Relaxed structures from a DFT study of As on Si's site in GeSi3 (P-4m2)

They can include metastable forms and reference structures, such as a clean host or a free molecule. Learned potentials proposed many of the starting structures, and made any amorphous part.

A periodic cell (AsGe12Si35, charge +1), relaxed in r2SCAN:
48
Lattice="-3.8855 -7.7711 -5.4926 3.8855 -7.7711 5.4926 -7.7711 3.8855 5.4926" pbc="T T T"
Si -5.843 -5.825 -2.724
As -1.944 -5.828 -2.749
Si -1.947 -11.656 -1.402
Si -5.835 -7.777 -1.408
Si -1.945 -7.82 -1.363
Si -5.833 -3.875 -1.407
Si -1.943 -3.836 -1.366
Ge -3.888 -11.652 0.002
Ge -3.907 -7.762 0.011
Ge -7.785 -3.902 -0.005
Ge -3.904 -3.892 0.012
Si -0.06 -13.597 1.359
Si -3.882 -9.715 1.397
Si -0.009 -9.71 1.405
Si -7.769 -5.834 1.401
Si -3.887 -5.829 1.41
Si -0.004 -5.83 1.417
Si -7.717 -1.942 1.357
Si -3.886 -1.94 1.395
Si -0.015 -1.948 1.4
Si -5.828 -9.709 2.738
Si -9.718 -5.837 2.732
Si -5.832 -5.827 2.749
Si -1.948 -9.707 2.75
Si -1.948 -5.826 2.756
Si -5.82 -1.946 2.764
Si -1.952 -1.948 2.75
Si -5.828 -11.651 4.07
Si -5.826 -7.773 4.074
Si -1.938 -7.771 4.088
Si 1.939 -7.767 4.09
Si -5.819 -3.893 4.088
Si -1.943 -3.886 4.088
Si -5.818 0.005 4.082
Ge -7.762 -7.751 5.484
Ge -3.892 -7.753 5.486
Ge -0.001 -7.769 5.498
Ge -7.75 -3.875 5.504
Ge -3.881 -3.881 5.497
Ge -7.748 -0.013 5.502
Ge -3.886 -0.003 5.499
Ge -7.762 3.87 5.485
Si -3.876 -5.823 6.892
Si 0.002 -5.824 6.886
Si -3.888 -1.944 6.893
Si -5.824 -5.815 8.224
Si -1.937 -5.827 8.239
Si -5.824 -1.94 8.243

A periodic cell (AsGe12Si35, charge -1), relaxed in r2SCAN:
48
Lattice="-3.8855 -7.7711 -5.4926 3.8855 -7.7711 5.4926 -7.7711 3.8855 5.4926" pbc="T T T"
Si -1.944 -9.752 -2.732
Si -5.824 -5.834 -2.707
As -1.918 -5.824 -2.71
Si -1.921 -11.676 -1.396
Si -1.944 -7.878 -1.379
Si -5.819 -7.775 -1.4
Si -5.82 -3.884 -1.392
Si -1.92 -3.782 -1.383
Ge -3.864 -11.651 0.018
Ge -7.761 -7.782 0.017
Ge -3.888 -7.773 0.022
Ge -11.634 -3.896 0.011
Ge -7.782 -3.901 0.009
Ge -3.872 -3.883 0.016
Si -7.687 -1.935 1.349
Si -0.037 -13.604 1.373
Si -3.854 -9.706 1.411
Si 0.003 -9.71 1.411
Si -7.777 -5.841 1.406
Si -3.879 -5.83 1.408
Si 0.027 -5.83 1.407
Si -3.859 -1.951 1.408
Si 0.004 -1.948 1.408
Si -5.803 -9.712 2.753
Si -1.927 -9.71 2.781
Si 1.944 -9.682 2.756
Si -5.831 -5.833 2.756
Si -1.923 -5.821 2.759
Si -5.798 -1.945 2.776
Si -1.926 -1.949 2.773
Si -5.826 -11.664 4.068
Si -5.813 -7.766 4.072
Si -1.923 -7.767 4.095
Si 1.958 -7.759 4.094
Si -5.815 -3.895 4.088
Si -1.922 -3.887 4.09
Si -5.813 0.006 4.084
Ge -7.739 -7.761 5.508
Ge -3.88 -7.751 5.492
Ge 0.02 -7.779 5.513
Ge -7.755 -3.891 5.51
Ge -3.866 -3.872 5.501
Ge -7.743 -0.003 5.515
Si -3.888 -5.817 6.894
Si 0.011 -5.83 6.896
Si -3.867 -1.946 6.901
Si -1.94 -5.828 8.245
Si -5.8 -1.945 8.269

A periodic cell (AsGe12Si35, atomic moments summing to 0.2 μB), relaxed in r2SCAN:
48
Lattice="-3.8855 -7.7711 -5.4926 3.8855 -7.7711 5.4926 -7.7711 3.8855 5.4926" pbc="T T T"
Si -1.952 -9.741 -2.749
Si -5.839 -5.833 -2.719
As -1.939 -5.837 -2.727
Si -1.944 -11.669 -1.403
Si -1.949 -7.861 -1.37
Si -5.834 -7.78 -1.406
Si -5.834 -3.884 -1.401
Si -1.942 -3.813 -1.38
Ge -3.884 -11.656 0.009
Ge -3.903 -7.773 0.015
Ge -7.79 -3.903 0.002
Ge -3.895 -3.891 0.012
Si -0.052 -13.603 1.364
Si -3.878 -9.716 1.405
Si -0.01 -9.714 1.407
Si -7.779 -5.841 1.402
Si -3.888 -5.833 1.406
Si 0.004 -5.831 1.411
Si -0.012 -1.953 1.402
Si -7.714 -1.943 1.358
Si -3.881 -1.949 1.4
Si -5.826 -9.715 2.746
Si 1.937 -9.694 2.745
Si -1.946 -9.712 2.764
Si -5.837 -5.834 2.75
Si -1.943 -5.828 2.756
Si 1.951 -5.832 2.764
Si -1.946 -1.952 2.759
Si -5.816 -1.948 2.77
Si -5.835 -11.661 4.071
Si -5.83 -7.774 4.074
Si -1.94 -7.773 4.092
Si 1.941 -7.767 4.09
Si -5.824 -3.898 4.086
Si -1.94 -3.89 4.088
Si -5.825 0.002 4.084
Ge -7.763 -7.759 5.494
Ge -3.895 -7.758 5.49
Ge 0.002 -7.777 5.504
Ge -7.757 -3.885 5.508
Ge -3.881 -3.883 5.498
Ge -7.759 -0.011 5.505
Ge -3.888 -0.01 5.502
Ge -7.765 3.869 5.495
Si -3.891 -5.825 6.893
Si -0.002 -5.83 6.892
Si -3.887 -1.949 6.896
Si -1.948 -5.831 8.242

A periodic cell (AsGe12Si35, charge +1), relaxed in r2SCAN:
48
Lattice="-3.8855 -7.7711 -5.4926 3.8855 -7.7711 5.4926 -7.7711 3.8855 5.4926" pbc="T T T"
Si -5.876 -5.827 -2.705
Si -1.966 -11.667 -1.421
Si -5.815 -7.785 -1.399
Si -1.948 -7.79 -1.399
Si -5.815 -3.87 -1.398
Si -1.949 -3.871 -1.4
Ge -3.891 -11.649 0.001
Ge -3.882 -7.769 0.013
Ge -7.766 -3.895 0.004
Ge -3.883 -3.889 0.016
As -0.001 -13.6 1.399
Si -3.879 -9.715 1.399
Si 0.003 -9.698 1.417
Si -7.765 -5.835 1.397
Si -3.883 -5.832 1.407
Si -0.007 -5.831 1.395
Si -0.006 -1.964 1.417
Si -7.759 -1.944 1.382
Si -3.889 -1.944 1.402
Si -5.825 -9.713 2.735
Si -1.945 -9.708 2.75
Si -9.705 -5.832 2.741
Si -5.829 -5.827 2.747
Si -1.941 -5.825 2.748
Si -1.952 -1.946 2.75
Si -9.664 -1.946 2.784
Si -5.83 -1.947 2.752
Si -5.803 -11.649 4.071
Si -5.798 -7.779 4.073
Si -1.938 -7.766 4.082
Si 1.918 -7.759 4.073
Si -5.821 -3.889 4.084
Si -1.942 -3.887 4.084
Si -5.822 -0.003 4.08
Ge -7.766 -7.704 5.441
Ge -7.769 3.817 5.445
Ge -3.873 -7.765 5.496
Ge -0.007 -7.776 5.5
Ge -7.763 -3.884 5.485
Ge -3.881 -3.883 5.491
Ge -7.764 -0.006 5.485
Ge -3.885 0.003 5.489
Si -3.876 -5.822 6.888
Si -0.006 -5.825 6.878
Si -3.879 -1.942 6.882
Si -5.813 -5.824 8.237
Si -1.941 -5.831 8.243
Si -5.826 -1.942 8.219

A periodic cell (AsGe12Si35, charge -1), relaxed in r2SCAN:
48
Lattice="-3.8855 -7.7711 -5.4926 3.8855 -7.7711 5.4926 -7.7711 3.8855 5.4926" pbc="T T T"
Si -1.933 -9.702 -2.733
Si -5.906 -5.819 -2.665
Si -1.907 -5.809 -2.688
Si -1.943 -11.637 -1.413
Si -5.815 -7.771 -1.39
Si -1.959 -7.764 -1.403
Si -5.805 -3.859 -1.392
Si -1.942 -3.862 -1.4
Ge -3.877 -11.632 0.02
Ge -7.767 -7.765 0.009
Ge -3.883 -7.766 0.03
Ge -0.008 -7.744 0.007
Ge -7.762 -3.868 0.01
Ge -3.866 -3.857 0.031
Ge 0.003 -3.882 0.016
As -0.026 -13.592 1.398
Si -3.866 -9.692 1.418
Si 0.01 -9.67 1.412
Si -7.775 -5.821 1.389
Si -3.897 -5.814 1.41
Si -0.024 -5.817 1.398
Si 0.012 -1.954 1.422
Si -7.775 -1.919 1.399
Si -3.876 -1.93 1.424
Si -5.817 -9.702 2.757
Si -1.924 -9.692 2.769
Si 1.948 -9.697 2.758
Si -5.843 -5.818 2.753
Si -1.955 -5.812 2.766
Si 1.921 -5.814 2.763
Si -5.831 -1.923 2.769
Si -1.926 -1.937 2.772
Si -5.817 -11.647 4.082
Si -5.789 -7.755 4.065
Si 1.925 -7.756 4.079
Si -1.935 -7.748 4.088
Si -5.834 -3.875 4.087
Si -1.941 -3.882 4.095
Si -5.829 0.023 4.09
Ge -7.741 -7.638 5.45
Ge -3.873 -7.757 5.506
Ge 0 -7.765 5.515
Ge -3.888 -3.868 5.503
Ge -7.772 3.781 5.465
Si -3.894 -5.808 6.888
Si -0.023 -5.815 6.892
Si -3.896 -1.938 6.91
Si -1.963 -5.81 8.254

A periodic cell (AsGe12Si35, atomic moments summing to 0.3 μB), relaxed in r2SCAN:
48
Lattice="-3.8855 -7.7711 -5.4926 3.8855 -7.7711 5.4926 -7.7711 3.8855 5.4926" pbc="T T T"
Si -5.894 -5.83 -2.69
Si -1.961 -11.66 -1.422
Si -5.815 -7.786 -1.401
Si -1.951 -7.786 -1.405
Si -5.813 -3.872 -1.4
Si -1.95 -3.875 -1.406
Ge -3.89 -11.65 0.006
Ge -3.882 -7.774 0.016
Ge -7.766 -3.889 0.003
Ge -3.879 -3.881 0.017
Ge 0 -3.894 -0.001
As -0.017 -13.6 1.393
Si -3.877 -9.712 1.402
Si 0.003 -9.694 1.41
Si -7.771 -5.836 1.388
Si -3.89 -5.829 1.404
Si -0.018 -5.831 1.39
Si 0.003 -1.967 1.412
Si -7.769 -1.94 1.386
Si -3.883 -1.946 1.407
Si -5.825 -9.716 2.743
Si -9.706 -5.832 2.745
Si -5.837 -5.829 2.745
Si 1.931 -5.83 2.74
Si -1.938 -9.708 2.754
Si -1.948 -5.827 2.754
Si -9.674 -1.944 2.791
Si -5.831 -1.944 2.753
Si -1.939 -1.949 2.754
Si -5.811 -11.658 4.072
Si -5.802 -7.775 4.067
Si -1.939 -7.766 4.082
Si 1.923 -7.766 4.07
Si -5.828 -3.889 4.08
Si -1.945 -3.891 4.084
Si -5.83 0.001 4.08
Ge -7.763 -7.677 5.443
Ge -3.878 -7.768 5.496
Ge -0.003 -7.78 5.501
Ge -7.769 -3.88 5.489
Ge -3.887 -3.884 5.493
Ge -3.885 -0.003 5.489
Ge -7.771 3.792 5.451
Si -3.888 -5.823 6.884
Si -0.018 -5.83 6.88
Si -3.89 -1.948 6.89
Si -5.822 -5.825 8.239
Si -1.954 -5.828 8.243

A periodic cell (AsGe24Si71, atomic moments summing to 0.2 μB), relaxed in r2SCAN:
96
Lattice="7.7711 0 -10.9852 3.8855 11.6566 -5.4926 7.7711 3.8855 10.9852" pbc="T T T"
Si 9.715 7.768 -12.387
Si 9.722 11.643 -12.383
Si 13.593 11.643 -12.382
Ge 11.657 7.768 -10.987
Ge 11.658 11.65 -10.976
As 7.765 1.95 -9.583
Si 11.664 5.832 -9.576
Si 7.773 5.855 -9.557
Si 7.773 9.721 -9.576
Si 11.658 9.71 -9.571
Si 15.543 13.607 -9.577
Si 9.756 1.934 -8.205
Si 9.724 5.831 -8.239
Si 9.713 9.71 -8.24
Si 13.602 9.711 -8.239
Si 13.602 13.594 -8.239
Si 5.835 3.905 -6.889
Si 9.709 3.901 -6.893
Si 5.831 7.781 -6.897
Si 9.712 7.777 -6.897
Si 13.598 7.775 -6.899
Si 5.851 11.664 -6.909
Si 9.717 11.658 -6.903
Si 13.599 11.658 -6.898
Ge 7.774 3.883 -5.486
Ge 11.661 3.883 -5.497
Ge 7.772 7.767 -5.494
Ge 11.656 7.773 -5.499
Ge 7.781 11.648 -5.495
Ge 11.656 11.657 -5.497
Ge 15.542 11.655 -5.498
Si 3.893 1.95 -4.089
Si 7.773 1.944 -4.08
Si 3.89 5.836 -4.085
Si 7.771 5.835 -4.081
Si 11.65 5.836 -4.091
Si 3.888 9.7 -4.059
Si 7.776 9.714 -4.084
Si 11.656 9.72 -4.088
Si 15.543 9.717 -4.087
Si 11.657 13.604 -4.086
Si 15.54 13.599 -4.084
Si 13.599 5.827 -2.762
Si 13.599 9.714 -2.752
Si 5.829 1.94 -2.747
Si 5.829 5.825 -2.746
Si 9.715 5.824 -2.747
Si 5.84 9.703 -2.743
Si 9.717 9.712 -2.747
Si 9.714 13.596 -2.746
Si 13.599 13.597 -2.747
Si 17.478 13.589 -2.744
Si 1.968 3.885 -1.423
Si 5.832 3.888 -1.408
Si 9.708 3.887 -1.408
Si 13.578 3.899 -1.415
Si 5.829 7.768 -1.401
Si 9.709 7.774 -1.41
Si 13.576 7.77 -1.421
Si 9.711 11.66 -1.406
Si 13.594 11.658 -1.408
Ge 15.544 7.848 -0.06
Ge 3.893 3.887 -0.002
Ge 7.77 3.886 0
Ge 11.648 3.876 -0.003
Ge 7.772 7.774 -0.002
Ge 11.649 7.774 -0.004
Ge 7.773 11.658 0.001
Ge 11.655 11.653 -0.004
Ge 15.538 11.659 -0.01
Si 3.892 1.944 1.396
Si 7.776 5.837 1.406
Si 11.652 5.83 1.393
Si 7.772 9.719 1.411
Si 11.655 9.719 1.409
Si 11.656 13.603 1.404
Si 5.836 5.826 2.747
Si 9.718 5.828 2.748
Si 9.715 9.712 2.747
Si 13.595 9.718 2.747
Si 9.718 13.597 2.745
Si 13.598 13.594 2.74
Si 13.551 5.823 2.787
Si 5.829 3.888 4.084
Si 9.713 3.889 4.084
Si 9.711 7.776 4.086
Si 9.712 11.661 4.085
Ge 11.658 15.465 5.444
Ge 7.771 3.883 5.488
Ge 11.654 3.887 5.487
Ge 7.769 7.769 5.489
Ge 11.651 7.77 5.486
Ge 11.657 11.655 5.482
Si 7.774 5.832 6.896
Si 9.719 5.824 8.227
Si 9.715 9.714 8.232

A periodic cell (AsGe24Si71, charge +1), relaxed in r2SCAN:
96
Lattice="7.7711 0 -10.9852 3.8855 11.6566 -5.4926 7.7711 3.8855 10.9852" pbc="T T T"
Si 9.713 7.762 -12.383
Si 9.723 11.642 -12.378
Si 13.589 11.642 -12.381
Ge 11.655 7.769 -10.984
Ge 11.657 11.649 -10.969
As 7.769 1.944 -9.585
Si 7.771 5.844 -9.562
Si 11.657 5.829 -9.581
Si 7.773 9.714 -9.581
Si 11.657 9.703 -9.573
Si 15.54 13.599 -9.585
Si 9.761 1.944 -8.203
Si 9.72 5.84 -8.234
Si 9.712 9.715 -8.238
Si 13.602 9.715 -8.236
Si 13.599 13.598 -8.241
Si 5.837 3.902 -6.888
Si 9.702 3.903 -6.889
Si 5.826 7.779 -6.892
Si 9.713 7.779 -6.889
Si 13.6 7.771 -6.896
Si 5.851 11.666 -6.906
Si 9.72 11.658 -6.899
Si 13.599 11.658 -6.896
Ge 7.77 3.891 -5.477
Ge 11.656 3.884 -5.493
Ge 7.769 7.772 -5.491
Ge 11.658 7.774 -5.493
Ge 7.782 11.649 -5.492
Ge 11.658 11.658 -5.491
Ge 15.541 11.656 -5.493
Si 3.891 1.942 -4.097
Si 7.77 1.941 -4.088
Si 3.89 5.827 -4.089
Si 7.771 5.836 -4.083
Si 11.649 5.83 -4.095
Si 3.88 9.696 -4.065
Si 7.771 9.711 -4.087
Si 11.654 9.715 -4.09
Si 15.54 9.713 -4.09
Si 11.659 13.598 -4.089
Si 15.538 13.594 -4.088
Si 13.599 5.828 -2.761
Si 5.827 1.944 -2.748
Si 5.828 5.83 -2.745
Si 9.714 5.829 -2.743
Si 5.832 9.706 -2.742
Si 9.714 9.718 -2.746
Si 13.598 9.715 -2.748
Si 13.599 13.602 -2.741
Si 17.473 13.591 -2.738
Si 1.969 3.881 -1.414
Si 5.836 3.886 -1.407
Si 9.705 3.883 -1.407
Si 13.575 3.896 -1.409
Si 5.827 7.766 -1.397
Si 9.704 7.775 -1.407
Si 13.575 7.763 -1.412
Si 9.713 11.659 -1.403
Si 13.598 11.654 -1.405
Ge 3.898 3.892 0
Ge 7.77 3.886 0.005
Ge 11.643 3.878 0.003
Ge 7.77 7.773 0.004
Ge 11.643 7.779 0
Ge 15.544 7.843 -0.049
Ge 7.772 11.657 0
Ge 11.657 11.655 -0.001
Ge 15.539 11.661 -0.003
Si 3.894 1.942 1.387
Si 7.768 5.829 1.404
Si 11.648 5.829 1.388
Si 7.771 9.714 1.405
Si 11.654 9.717 1.406
Si 11.653 13.595 1.404
Si 5.829 1.944 2.747
Si 9.712 5.829 2.747
Si 9.712 13.602 2.747
Si 13.596 13.6 2.743
Si 5.827 5.828 2.75
Si 13.55 5.828 2.784
Si 9.714 9.715 2.75
Si 13.593 9.723 2.751
Si 5.826 3.884 4.09
Si 9.711 3.889 4.091
Si 9.713 7.77 4.089
Si 9.711 11.661 4.089
Ge 11.657 15.469 5.448
Ge 7.768 3.88 5.494
Ge 11.653 3.885 5.49
Ge 7.77 7.773 5.493
Ge 11.654 7.771 5.49
Ge 11.653 11.655 5.491
Si 7.773 5.826 6.888
Si 9.717 5.831 8.227
Si 9.713 9.716 8.233

A periodic cell (AsGe12Si35, charge +1), relaxed in HSE06:
48
Lattice="-3.8855 -7.7711 -5.4926 3.8855 -7.7711 5.4926 -7.7711 3.8855 5.4926" pbc="T T T"
Si -5.876 -5.827 -2.705
Si -1.966 -11.667 -1.421
Si -5.815 -7.785 -1.399
Si -1.948 -7.79 -1.399
Si -5.815 -3.87 -1.398
Si -1.949 -3.871 -1.4
Ge -3.891 -11.649 0.001
Ge -3.882 -7.769 0.013
Ge -7.766 -3.895 0.004
Ge -3.883 -3.889 0.016
As -0.001 -13.6 1.399
Si -3.879 -9.715 1.399
Si 0.003 -9.698 1.417
Si -7.765 -5.835 1.397
Si -3.883 -5.832 1.407
Si -0.007 -5.831 1.395
Si -0.006 -1.964 1.417
Si -7.759 -1.944 1.382
Si -3.889 -1.944 1.402
Si -5.825 -9.713 2.735
Si -1.945 -9.708 2.75
Si -9.705 -5.832 2.741
Si -5.829 -5.827 2.747
Si -1.941 -5.825 2.748
Si -1.952 -1.946 2.75
Si -9.664 -1.946 2.784
Si -5.83 -1.947 2.752
Si -5.803 -11.649 4.071
Si -5.798 -7.779 4.073
Si -1.938 -7.766 4.082
Si 1.918 -7.759 4.073
Si -5.821 -3.889 4.084
Si -1.942 -3.887 4.084
Si -5.822 -0.003 4.08
Ge -7.766 -7.704 5.441
Ge -7.769 3.817 5.445
Ge -3.873 -7.765 5.496
Ge -0.007 -7.776 5.5
Ge -7.763 -3.884 5.485
Ge -3.881 -3.883 5.491
Ge -7.764 -0.006 5.485
Ge -3.885 0.003 5.489
Si -3.876 -5.822 6.888
Si -0.006 -5.825 6.878
Si -3.879 -1.942 6.882
Si -5.813 -5.824 8.237
Si -1.941 -5.831 8.243
Si -5.826 -1.942 8.219

A periodic cell (AsGe12Si35, net moment 1 μB), relaxed in HSE06:
48
Lattice="-3.8855 -7.7711 -5.4926 3.8855 -7.7711 5.4926 -7.7711 3.8855 5.4926" pbc="T T T"
Si -5.894 -5.83 -2.69
Si -1.961 -11.66 -1.422
Si -5.815 -7.786 -1.401
Si -1.951 -7.786 -1.405
Si -5.813 -3.872 -1.4
Si -1.95 -3.875 -1.406
Ge -3.89 -11.65 0.006
Ge -3.882 -7.774 0.016
Ge -7.766 -3.889 0.003
Ge -3.879 -3.881 0.017
Ge 0 -3.894 -0.001
As -0.017 -13.6 1.393
Si -3.877 -9.712 1.402
Si 0.003 -9.694 1.41
Si -7.771 -5.836 1.388
Si -3.89 -5.829 1.404
Si -0.018 -5.831 1.39
Si 0.003 -1.967 1.412
Si -7.769 -1.94 1.386
Si -3.883 -1.946 1.407
Si -5.825 -9.716 2.743
Si -9.706 -5.832 2.745
Si -5.837 -5.829 2.745
Si 1.931 -5.83 2.74
Si -1.938 -9.708 2.754
Si -1.948 -5.827 2.754
Si -9.674 -1.944 2.791
Si -5.831 -1.944 2.753
Si -1.939 -1.949 2.754
Si -5.811 -11.658 4.072
Si -5.802 -7.775 4.067
Si -1.939 -7.766 4.082
Si 1.923 -7.766 4.07
Si -5.828 -3.889 4.08
Si -1.945 -3.891 4.084
Si -5.83 0.001 4.08
Ge -7.763 -7.677 5.443
Ge -3.878 -7.768 5.496
Ge -0.003 -7.78 5.501
Ge -7.769 -3.88 5.489
Ge -3.887 -3.884 5.493
Ge -3.885 -0.003 5.489
Ge -7.771 3.792 5.451
Si -3.888 -5.823 6.884
Si -0.018 -5.83 6.88
Si -3.89 -1.948 6.89
Si -5.822 -5.825 8.239
Si -1.954 -5.828 8.243

A periodic cell (AsGe12Si35, charge -1), relaxed in HSE06:
48
Lattice="-3.8855 -7.7711 -5.4926 3.8855 -7.7711 5.4926 -7.7711 3.8855 5.4926" pbc="T T T"
Si -1.935 -9.701 -2.737
Si -5.894 -5.824 -2.667
Si -1.907 -5.812 -2.69
Si -1.946 -11.632 -1.408
Si -5.815 -7.772 -1.384
Si -1.953 -7.765 -1.399
Si -5.812 -3.86 -1.392
Si -1.946 -3.865 -1.398
Ge -3.881 -11.638 0.018
Ge -7.769 -7.764 0.01
Ge -3.879 -7.764 0.026
Ge -0.006 -7.742 0.014
Ge -7.764 -3.87 0.011
Ge -3.873 -3.858 0.023
Ge -0.002 -3.881 0.017
As -0.019 -13.587 1.389
Si -3.872 -9.694 1.412
Si 0.008 -9.67 1.411
Si -7.773 -5.821 1.391
Si -3.89 -5.812 1.406
Si -0.018 -5.814 1.399
Si 0.011 -1.951 1.416
Si -7.774 -1.919 1.395
Si -3.875 -1.932 1.416
Si -5.819 -9.699 2.762
Si -1.929 -9.691 2.765
Si 1.946 -9.698 2.756
Si -5.836 -5.817 2.751
Si -1.95 -5.814 2.767
Si 1.927 -5.815 2.767
Si -5.829 -1.925 2.765
Si -1.927 -1.935 2.768
Si -5.818 -11.648 4.087
Si -1.936 -7.75 4.096
Si 1.931 -7.761 4.081
Si -5.799 -7.749 4.075
Si -5.838 -3.875 4.09
Si -1.946 -3.881 4.099
Si -5.833 0.02 4.096
Ge -3.877 -7.754 5.506
Ge 0.006 -7.762 5.513
Ge -7.749 -7.631 5.453
Ge -3.893 -3.873 5.503
Ge -7.771 3.781 5.465
Si -3.892 -5.808 6.891
Si -0.015 -5.816 6.895
Si -3.893 -1.942 6.906
Si -1.958 -5.81 8.255

A periodic cell (AsGe12Si35, charge +1), relaxed in DD-RSH-CAM:
48
Lattice="-3.8855 -7.7711 -5.4926 3.8855 -7.7711 5.4926 -7.7711 3.8855 5.4926" pbc="T T T"
Si -5.876 -5.827 -2.705
Si -1.966 -11.667 -1.421
Si -5.815 -7.785 -1.399
Si -1.948 -7.79 -1.399
Si -5.815 -3.87 -1.398
Si -1.949 -3.871 -1.4
Ge -3.891 -11.649 0.001
Ge -3.882 -7.769 0.013
Ge -7.766 -3.895 0.004
Ge -3.883 -3.889 0.016
As -0.001 -13.6 1.399
Si -3.879 -9.715 1.399
Si 0.003 -9.698 1.417
Si -7.765 -5.835 1.397
Si -3.883 -5.832 1.407
Si -0.007 -5.831 1.395
Si -0.006 -1.964 1.417
Si -7.759 -1.944 1.382
Si -3.889 -1.944 1.402
Si -5.825 -9.713 2.735
Si -1.945 -9.708 2.75
Si -9.705 -5.832 2.741
Si -5.829 -5.827 2.747
Si -1.941 -5.825 2.748
Si -1.952 -1.946 2.75
Si -9.664 -1.946 2.784
Si -5.83 -1.947 2.752
Si -5.803 -11.649 4.071
Si -5.798 -7.779 4.073
Si -1.938 -7.766 4.082
Si 1.918 -7.759 4.073
Si -5.821 -3.889 4.084
Si -1.942 -3.887 4.084
Si -5.822 -0.003 4.08
Ge -7.766 -7.704 5.441
Ge -7.769 3.817 5.445
Ge -3.873 -7.765 5.496
Ge -0.007 -7.776 5.5
Ge -7.763 -3.884 5.485
Ge -3.881 -3.883 5.491
Ge -7.764 -0.006 5.485
Ge -3.885 0.003 5.489
Si -3.876 -5.822 6.888
Si -0.006 -5.825 6.878
Si -3.879 -1.942 6.882
Si -5.813 -5.824 8.237
Si -1.941 -5.831 8.243
Si -5.826 -1.942 8.219

A periodic cell (AsGe12Si35, net moment 1 μB), relaxed in DD-RSH-CAM:
48
Lattice="-3.8855 -7.7711 -5.4926 3.8855 -7.7711 5.4926 -7.7711 3.8855 5.4926" pbc="T T T"
Si -5.894 -5.83 -2.69
Si -1.961 -11.66 -1.422
Si -5.815 -7.786 -1.401
Si -1.951 -7.786 -1.405
Si -5.813 -3.872 -1.4
Si -1.95 -3.875 -1.406
Ge -3.89 -11.65 0.006
Ge -3.882 -7.774 0.016
Ge -7.766 -3.889 0.003
Ge -3.879 -3.881 0.017
Ge 0 -3.894 -0.001
As -0.017 -13.6 1.393
Si -3.877 -9.712 1.402
Si 0.003 -9.694 1.41
Si -7.771 -5.836 1.388
Si -3.89 -5.829 1.404
Si -0.018 -5.831 1.39
Si 0.003 -1.967 1.412
Si -7.769 -1.94 1.386
Si -3.883 -1.946 1.407
Si -5.825 -9.716 2.743
Si -9.706 -5.832 2.745
Si -5.837 -5.829 2.745
Si 1.931 -5.83 2.74
Si -1.938 -9.708 2.754
Si -1.948 -5.827 2.754
Si -9.674 -1.944 2.791
Si -5.831 -1.944 2.753
Si -1.939 -1.949 2.754
Si -5.811 -11.658 4.072
Si -5.802 -7.775 4.067
Si -1.939 -7.766 4.082
Si 1.923 -7.766 4.07
Si -5.828 -3.889 4.08
Si -1.945 -3.891 4.084
Si -5.83 0.001 4.08
Ge -7.763 -7.677 5.443
Ge -3.878 -7.768 5.496
Ge -0.003 -7.78 5.501
Ge -7.769 -3.88 5.489
Ge -3.887 -3.884 5.493
Ge -3.885 -0.003 5.489
Ge -7.771 3.792 5.451
Si -3.888 -5.823 6.884
Si -0.018 -5.83 6.88
Si -3.89 -1.948 6.89
Si -5.822 -5.825 8.239
Si -1.954 -5.828 8.243

A periodic cell (AsGe12Si35, charge -1), relaxed in DD-RSH-CAM:
48
Lattice="-3.8855 -7.7711 -5.4926 3.8855 -7.7711 5.4926 -7.7711 3.8855 5.4926" pbc="T T T"
Si -1.933 -9.702 -2.733
Si -5.906 -5.819 -2.665
Si -1.907 -5.809 -2.688
Si -1.943 -11.637 -1.413
Si -5.815 -7.771 -1.39
Si -1.959 -7.764 -1.403
Si -5.805 -3.859 -1.392
Si -1.942 -3.862 -1.4
Ge -3.877 -11.632 0.02
Ge -7.767 -7.765 0.009
Ge -3.883 -7.766 0.03
Ge -0.008 -7.744 0.007
Ge -7.762 -3.868 0.01
Ge -3.866 -3.857 0.031
Ge 0.003 -3.882 0.016
As -0.026 -13.592 1.398
Si -3.866 -9.692 1.418
Si 0.01 -9.67 1.412
Si -7.775 -5.821 1.389
Si -3.897 -5.814 1.41
Si -0.024 -5.817 1.398
Si 0.012 -1.954 1.422
Si -7.775 -1.919 1.399
Si -3.876 -1.93 1.424
Si -5.817 -9.702 2.757
Si -1.924 -9.692 2.769
Si 1.948 -9.697 2.758
Si -5.843 -5.818 2.753
Si -1.955 -5.812 2.766
Si 1.921 -5.814 2.763
Si -5.831 -1.923 2.769
Si -1.926 -1.937 2.772
Si -5.817 -11.647 4.082
Si -5.789 -7.755 4.065
Si 1.925 -7.756 4.079
Si -1.935 -7.748 4.088
Si -5.834 -3.875 4.087
Si -1.941 -3.882 4.095
Si -5.829 0.023 4.09
Ge -7.741 -7.638 5.45
Ge -3.873 -7.757 5.506
Ge 0 -7.765 5.515
Ge -3.888 -3.868 5.503
Ge -7.772 3.781 5.465
Si -3.894 -5.808 6.888
Si -0.023 -5.815 6.892
Si -3.896 -1.938 6.91
Si -1.963 -5.81 8.254
